Relaxed structures from a DFT study of interstitial H in amorphous In-Ga-Zn oxide (In:Ga:Zn = 3:2:1)

They can include metastable forms and reference structures, such as a clean host or a free molecule. Learned potentials proposed many of the starting structures, and made any amorphous part.

A periodic cell (Ga24HIn36O102Zn12, charge -1), relaxed in r2SCAN:
175
Lattice="13.0278 0 0 0 13.0278 0 0 0 13.0278" pbc="T T T"
O 11.802 1.298 0.045
Zn 0.709 8.571 0.047
Ga 0.467 0.333 0.062
Ga 2.719 5.549 0.057
In 3.561 0.941 0.244
O 7.554 5.936 0.17
O 7.024 2.885 0.341
O 8.502 10.167 0.254
In 6.222 10.986 0.262
O 8.907 0.985 0.369
O 4.407 6.072 0.696
O 9.707 7.902 0.679
In 12.748 5.096 0.841
O 3.922 3.065 0.863
Ga 10.331 9.749 0.886
Ga 2.753 10.727 1.132
O 10.893 11.494 1.118
O 5.794 12.875 1.137
In 7.617 8.23 1.312
O 1.106 9.95 1.31
In 10.432 2.341 1.403
O 1.758 4.864 1.413
Zn 7.548 4.453 1.574
In 7.396 1.189 1.8
O 0.545 12.687 1.776
O 3.512 8.594 1.914
O 11.627 3.886 2.002
Ga 2.624 3.368 2.168
O 9.215 5.537 2.229
O 6.487 10.133 2.2
O 3.194 0.762 2.283
O 1.053 2.43 2.272
O 12.349 6.613 2.318
In 12.614 10.944 2.414
O 8.64 2.841 2.517
Ga 4.872 6.058 2.508
O 11.137 9.397 2.647
O 3.803 11.091 2.607
In 10.381 7.287 2.652
O 6.082 4.723 2.849
Ga 1.466 0.759 2.873
O 5.905 7.588 2.894
Ga 4.91 9.397 2.855
O 11.259 1.355 3.045
In 4.872 12.881 3.136
O 8.557 8.32 3.21
O 8.425 12.877 3.211
O 6.153 1.537 3.506
Zn 2.73 7.78 3.546
In 12.538 2.962 3.661
O 3.525 6.032 3.732
O 3.407 3.157 3.836
Ga 10.135 0.184 3.876
In 9.202 4.287 3.928
Zn 7.579 11.215 3.891
O 11.324 11.79 4.123
O 1.005 10.956 4.229
In 5.501 3.352 4.336
In 12.805 6.39 4.336
O 0.717 4.519 4.411
Zn 2.917 11.06 4.444
In 7.219 7.458 4.535
O 1.141 7.928 4.529
O 4.034 9.205 4.493
O 0.702 0.99 4.561
O 5.877 11.736 4.677
O 11.063 4.111 4.761
O 10.972 7.619 4.77
In 10.667 9.75 4.825
Zn 7.773 1.37 4.897
O 3.58 12.9 4.95
O 7.541 3.58 5.152
In 2.631 4.616 5.169
O 8.881 10.709 5.24
O 8.645 6.037 5.259
O 9.629 1.124 5.378
In 12.846 12.208 5.482
In 2.232 1.212 5.985
O 6.828 8.917 6.041
In 1.092 9.342 5.975
Ga 5.211 12.873 6.118
O 4.584 4.025 6.157
O 6.45 1.169 6.283
O 6.239 6.316 6.318
In 4.808 9.626 6.345
O 12.271 10.297 6.264
Ga 7.553 4.975 6.415
Ga 11.585 4.366 6.506
O 12.428 6.051 6.467
O 2.505 6.142 6.602
In 10.116 6.941 6.634
O 2.796 10.385 6.608
O 2.023 3.088 6.918
Zn 10.624 1.5 6.977
O 12.234 2.758 7.064
Zn 4.402 5.979 7.063
O 1.071 12.779 7.057
O 10.121 8.989 7.172
In 8.38 10.275 7.207
O 3.86 0.795 7.32
O 10.08 4.956 7.375
O 5.176 11.428 7.379
Ga 0.972 6.467 7.571
Ga 6.73 7.787 7.623
Zn 7.268 1.972 7.806
O 4.818 7.934 7.805
O 0.563 8.302 7.769
In 3.965 2.954 7.902
O 11.116 12.848 7.899
O 7.474 4.117 8.006
O 8.368 6.99 8
Zn 11.807 9.384 8.058
In 3.134 11.931 8.094
O 9.135 1.858 8.259
Ga 0.565 3.24 8.337
O 7.941 11.924 8.467
O 7.094 9.34 8.66
O 0.548 5.136 8.777
In 12.947 12.5 8.822
O 4.387 4.965 8.855
O 5.746 2.295 9.033
In 9.371 3.882 9.115
O 2.465 7.164 9.342
In 9.525 12.992 9.316
In 6.098 11.097 9.364
Ga 4.009 8.236 9.451
O 12.26 10.576 9.485
O 1.804 12.01 9.625
O 3.183 2.216 9.731
O 11.346 3.664 9.652
O 4.056 10.01 9.653
In 6.303 4.34 9.754
Ga 8.578 7.09 9.844
Zn 0.918 8.297 9.839
O 4.564 12.473 10.011
O 12.194 7.526 10.054
Ga 4.675 1.254 10.159
Ga 3.379 5.745 10.211
O 6.906 6.425 10.225
O 12.689 1.036 10.259
In 12.117 5.471 10.417
O 9.714 5.777 10.496
O 7.936 3.324 10.606
In 1.52 2.864 10.834
O 9.2 8.553 10.786
H 12.702 0.308 10.946
O 9.767 11.502 10.934
O 9.768 1.228 11.01
O 4.441 7.183 10.98
In 2.957 11.12 11.118
O 1.312 9.609 11.276
Ga 12.658 10.474 11.273
O 6.855 10.903 11.307
In 11.483 2.516 11.358
Ga 8.561 10.178 11.388
O 2.611 4.699 11.453
Zn 10.956 7.943 11.523
O 5.409 4.706 11.621
O 5.015 1.61 11.92
O 12.96 4.016 11.88
O 12.629 12.163 11.933
Ga 6.205 6.449 11.967
Ga 8.486 2.372 12.064
O 1.686 1.573 12.472
O 11.561 6.215 12.477
In 10.42 12.702 12.543
O 11.836 9.351 12.553
Ga 5.332 3.275 12.735
O 9.892 3.524 12.656
O 2.033 7.247 12.72
In 9.569 5.647 12.792
O 6.159 8.165 12.834
O 4.132 10.235 12.813
O 2.479 12.157 12.915
In 4.008 8.123 12.953

A periodic cell (Ga24HIn36O102Zn12, charge -1), relaxed in HSE06:
175
Lattice="13.0278 0 0 0 13.0278 0 0 0 13.0278" pbc="T T T"
O 11.762 1.304 0.044
Ga 2.697 5.571 0.036
Zn 0.76 8.618 0.022
Ga 0.406 0.364 0.06
O 7.606 5.803 0.111
In 3.464 1.012 0.223
O 8.543 10.212 0.25
In 6.181 11.04 0.224
O 7.021 2.845 0.348
O 8.921 0.986 0.414
O 4.385 6.054 0.694
O 9.681 7.937 0.716
O 3.863 3.098 0.832
In 12.687 5.124 0.814
Ga 10.356 9.745 0.891
Ga 2.773 10.772 1.09
O 10.927 11.487 1.116
O 5.873 12.87 1.182
In 7.626 8.353 1.328
O 1.135 9.992 1.288
In 10.416 2.356 1.408
O 1.7 4.902 1.373
Zn 7.586 4.465 1.606
In 7.415 1.196 1.841
O 0.566 12.711 1.759
O 3.512 8.54 1.907
O 11.597 3.91 1.98
O 6.397 10.045 2.026
Ga 2.59 3.442 2.154
O 3.204 0.74 2.256
O 1.055 2.451 2.266
O 12.287 6.606 2.324
O 9.082 5.594 2.431
In 12.639 10.964 2.392
O 8.652 2.848 2.546
Ga 4.872 6.056 2.501
In 10.325 7.276 2.649
O 3.811 11.084 2.578
O 11.187 9.41 2.656
O 6.027 4.669 2.791
Ga 4.893 9.367 2.819
Ga 1.484 0.786 2.861
O 5.916 7.56 2.926
O 11.297 1.398 3.035
In 4.883 12.869 3.111
O 8.566 8.421 3.234
O 8.471 12.938 3.305
O 6.14 1.53 3.528
Zn 2.734 7.754 3.548
In 12.536 3.017 3.624
O 3.516 6.001 3.717
O 3.378 3.169 3.804
Ga 10.194 0.264 3.918
In 9.19 4.277 4
O 11.333 11.828 4.127
O 1.012 10.937 4.207
Zn 7.691 11.409 4.225
In 5.462 3.351 4.296
In 12.783 6.413 4.32
O 0.714 4.545 4.388
Zn 2.928 11.056 4.412
In 7.26 7.477 4.515
O 1.143 7.917 4.534
O 4.037 9.22 4.472
O 0.746 0.96 4.552
O 5.881 11.728 4.666
O 11.068 4.11 4.774
O 10.93 7.626 4.78
In 10.698 9.751 4.766
Zn 7.796 1.445 4.927
O 3.604 12.896 4.936
O 7.494 3.589 5.155
In 2.62 4.597 5.163
O 8.6 6.044 5.321
O 9.675 1.219 5.396
O 8.982 10.687 5.409
In 12.875 12.178 5.458
In 2.236 1.18 5.991
O 6.825 8.91 6.025
In 1.102 9.335 5.963
O 4.566 3.968 6.143
Ga 5.215 12.865 6.113
O 12.27 10.262 6.225
O 6.522 1.077 6.321
O 6.176 6.308 6.313
In 4.815 9.626 6.316
Ga 7.474 4.981 6.422
O 12.44 6.066 6.429
Ga 11.611 4.383 6.509
O 2.494 6.105 6.593
In 10.091 6.933 6.643
O 2.797 10.384 6.586
O 2.03 3.051 6.916
Zn 10.645 1.508 7.027
O 1.048 12.767 7.042
O 12.242 2.782 7.093
Zn 4.373 5.964 7.072
O 3.862 0.774 7.308
O 10.155 8.902 7.339
In 8.477 10.193 7.346
O 10.122 4.975 7.392
O 5.179 11.408 7.367
Ga 0.961 6.466 7.541
Ga 6.689 7.78 7.576
Zn 7.269 1.954 7.835
O 4.794 7.955 7.783
O 0.602 8.302 7.759
In 3.961 2.933 7.911
O 11.112 12.848 7.929
O 7.471 4.108 8.003
O 8.309 6.98 7.976
Zn 11.87 9.361 8.069
In 3.158 11.905 8.082
O 9.136 1.85 8.296
Ga 0.586 3.238 8.341
O 7.986 11.858 8.535
O 0.515 5.141 8.732
O 7.073 9.299 8.671
In 12.956 12.499 8.817
O 4.398 4.945 8.855
O 5.75 2.286 9.051
In 9.363 3.891 9.091
O 2.491 7.154 9.335
In 9.543 12.99 9.343
Ga 4.022 8.236 9.446
In 6.104 11.077 9.359
O 12.277 10.59 9.482
O 4.056 10.01 9.644
O 1.827 12.014 9.592
O 3.202 2.206 9.742
O 11.305 3.673 9.687
In 6.31 4.325 9.761
Ga 8.533 7.134 9.802
Zn 0.96 8.272 9.859
O 4.597 12.466 10
O 12.243 7.503 10.077
Ga 4.682 1.243 10.177
Ga 3.412 5.746 10.213
O 6.918 6.386 10.246
O 12.61 0.993 10.252
In 12.142 5.457 10.39
O 9.704 5.813 10.39
O 7.957 3.357 10.623
In 1.509 2.889 10.799
O 9.19 8.557 10.78
H 12.634 0.279 10.943
O 9.731 1.214 11.04
O 4.458 7.185 10.964
O 9.78 11.506 10.954
In 2.961 11.124 11.092
O 1.313 9.638 11.258
Ga 12.655 10.488 11.27
O 6.853 10.88 11.306
In 11.471 2.504 11.352
O 2.588 4.719 11.432
Ga 8.573 10.188 11.403
Zn 10.965 7.952 11.496
O 5.397 4.674 11.622
O 4.98 1.595 11.948
O 12.93 4.035 11.878
O 12.617 12.165 11.946
Ga 6.231 6.388 11.985
Ga 8.473 2.359 12.074
O 1.615 1.589 12.435
O 11.484 6.203 12.445
In 9.519 5.584 12.542
O 11.845 9.347 12.538
O 9.886 3.503 12.648
In 10.391 12.696 12.571
O 2.061 7.276 12.684
Ga 5.332 3.259 12.761
O 4.122 10.213 12.783
O 6.194 8.059 12.854
O 2.532 12.181 12.869
In 4.053 8.107 12.955
